Relaxed structures: Im-3m W(110) on Fm-3m Pt(110)

3 cells of W(110) on 2 of Pt(110), with [1-1-1] along [1-10]; the film is strained by +1.7% and +1.7% in the plane and −1.2% along its normal. The learned potential PET-MAD placed the film on the substrate, for up to three pairs of terminations. DFT then relaxed up to 6 Å on each side of the interface, with the rest of the substrate held and the rest of the film rigid, and the same atoms of each slab alone.

The strained slab of Im-3m W(110) alone (W18), relaxed in r2SCAN+rVV10:
18
Lattice="2.7828 0 0 0 7.8708 0 0 0 24" pbc="T T F"
W 2.463 0.742 6.574
W 0.608 3.366 6.574
W 1.535 5.99 6.574
W 1.535 2.055 8.689
W 2.462 4.678 8.689
W 0.607 7.302 8.689
W 2.462 0.743 10.909
W 0.607 3.367 10.909
W 1.534 5.99 10.909
W 1.534 2.055 13.106
W 2.462 4.679 13.106
W 0.607 7.302 13.106
W 2.464 0.742 15.309
W 0.609 3.366 15.309
W 1.536 5.989 15.309
W 1.536 2.051 17.428
W 2.463 4.674 17.428
W 0.608 7.298 17.428
